Relaxed crystal structures

Y5Si4 (P21/c), relaxed in r2SCAN:
{"group": "P2_1/c", "cell": {"a": 14.674, "b": 7.678, "c": 7.537, "beta": 94.38}, "sites": [["Y", "4e", 0.1018, 0.1791, 0.489], ["Y", "4e", 0.118, 0.6632, 0.6389], ["Y", "4e", 0.2461, 0.0037, 0.8238], ["Y", "4e", 0.3786, 0.6783, 0.6735], ["Y", "4e", 0.3984, 0.1841, 0.5243], ["Si", "4e", 0.0439, 0.5315, 0.2881], ["Si", "4e", 0.2521, 0.1284, 0.2105], ["Si", "4e", 0.2518, 0.6088, 0.9509], ["Si", "4e", 0.4583, 0.5266, 0.3572]]}

Y5Sb3 (P63/mcm), relaxed in PBEsol:
{"group": "P6_3/mcm", "cell": {"a": 8.874, "c": 6.23}, "sites": [["Y", "4d", "1/3", "2/3", 0], ["Y", "6g", 0.2478, 0, 0.25], ["Sb", "6g", 0.611, 0, 0.25]]}

Y2In (Pnma), relaxed in r2SCAN:
{"group": "Pnma", "cell": {"a": 6.835, "b": 5.114, "c": 9.91}, "sites": [["Y", "4c", 0.0424, 0.25, 0.7044], ["Y", "4c", 0.1723, 0.25, 0.0658], ["In", "4c", 0.2095, 0.25, 0.3863]]}

LaY (R3m), relaxed in r2SCAN:
{"group": "R3m", "cell": {"a": 3.721, "c": 53.645}, "sites": [["La", "3a", 0, 0, 0], ["La", "3a", 0, 0, 0.111], ["La", "3a", 0, 0, 0.5026], ["Y", "3a", 0, 0, 0.3883], ["Y", "3a", 0, 0, 0.6115], ["Y", "3a", 0, 0, 0.891]]}

Y3Mg (P63/mmc), relaxed in r2SCAN:
{"group": "P6_3/mmc", "cell": {"a": 7.052, "c": 5.685}, "sites": [["Y", "6h", 0.8299, 0.6598, 0.25], ["Mg", "2c", "1/3", "2/3", 0.25]]}

Y3In (P63/mmc), relaxed in PBEsol:
{"group": "P6_3/mmc", "cell": {"a": 6.84, "c": 5.426}, "sites": [["Y", "6h", 0.8274, 0.6548, 0.25], ["In", "2c", "1/3", "2/3", 0.25]]}
